Relaxed point defects in Co3Ta2Te10 (C2/m)

Each is one defect in a periodic cell, named by the atoms that it adds and removes. Nearby atoms may have rearranged, and its site needn't be the most stable one. Unless it was free, the lattice is the bulk crystal's, which may come from another functional.

One interstitial O atom (Co12OTa8Te40), relaxed in r2SCAN+rVV10 with the lattice free:
61
Lattice="3.7756 -5.5489 6.5876 -8.4369 -1.8176 12.7854 16.8731 -11.2158 -25.6166" pbc="T T T"
Te 15.467 -11.277 -21.01
Ta 14.637 -13.074 -19.052
Te 16.664 -13.054 -17.373
Te 13.393 -11.102 -17.352
Te 12.504 -13.031 -14.42
Te 15.918 -14.877 -14.252
Te 9.638 -11.184 -14.067
Te 9.6 -7.493 -14.024
Co 11.763 -14.74 -12.676
Co 11.849 -11.172 -12.725
Ta 14.423 -13.034 -12.612
Te 10.486 -12.948 -11.388
Te 10.499 -9.421 -11.363
Te 13.682 -15.061 -10.994
Te 7.07 -5.512 -8.351
Te 7.088 -9.385 -8.329
Te 10.078 -14.873 -7.614
Te 10.061 -11.178 -7.638
Ta 6.247 -7.459 -6.598
Ta 6.168 -11.237 -6.442
Co 8.787 -9.3 -6.405
Co 8.809 -13.018 -6.333
Co 12.176 -11.158 -6.255
Co 12.202 -14.92 -6.223
Te 11.045 -13.024 -5.057
Te 4.689 -5.624 -5.128
Te 11.001 -16.751 -5.035
Te 4.751 -9.26 -4.986
Te 8.15 -11.131 -4.687
Te 8.095 -7.451 -4.718
Te 4.019 -11.103 -1.655
Te 7.442 -9.289 -1.489
Te 7.452 -12.994 -1.395
Te 1.086 -5.543 -1.277
Te 1.184 -1.812 -1.258
Te 4.146 -7.416 -1.231
Ta 5.928 -11.135 0.146
Co 3.322 -9.421 0.149
Ta 6.709 -7.156 0.066
Co 3.145 -5.566 0.167
Te 2.06 -7.526 1.404
Te 2.041 -3.604 1.394
Te 5.259 -9.131 1.819
Te 5.133 -12.996 1.994
Te -1.41 -3.589 4.559
Te 1.616 -9.243 5.104
Te 1.64 -5.521 5.157
Ta -2.279 -5.476 6.301
Co 0.326 -7.405 6.374
Co 3.708 -9.203 6.512
Co 0.357 -3.687 6.465
Co 3.759 -5.536 6.571
Te 2.581 -11.099 7.703
Te 2.536 -7.386 7.734
Te -0.322 -5.581 8.08
Te -3.499 -3.839 8.254
Te -1.949 -7.375 10.558
Te -4.279 -5.536 11.58
O -0.419 -7.393 12.798
Ta -1.729 -5.813 12.874
Te -3.234 -7.403 14.606
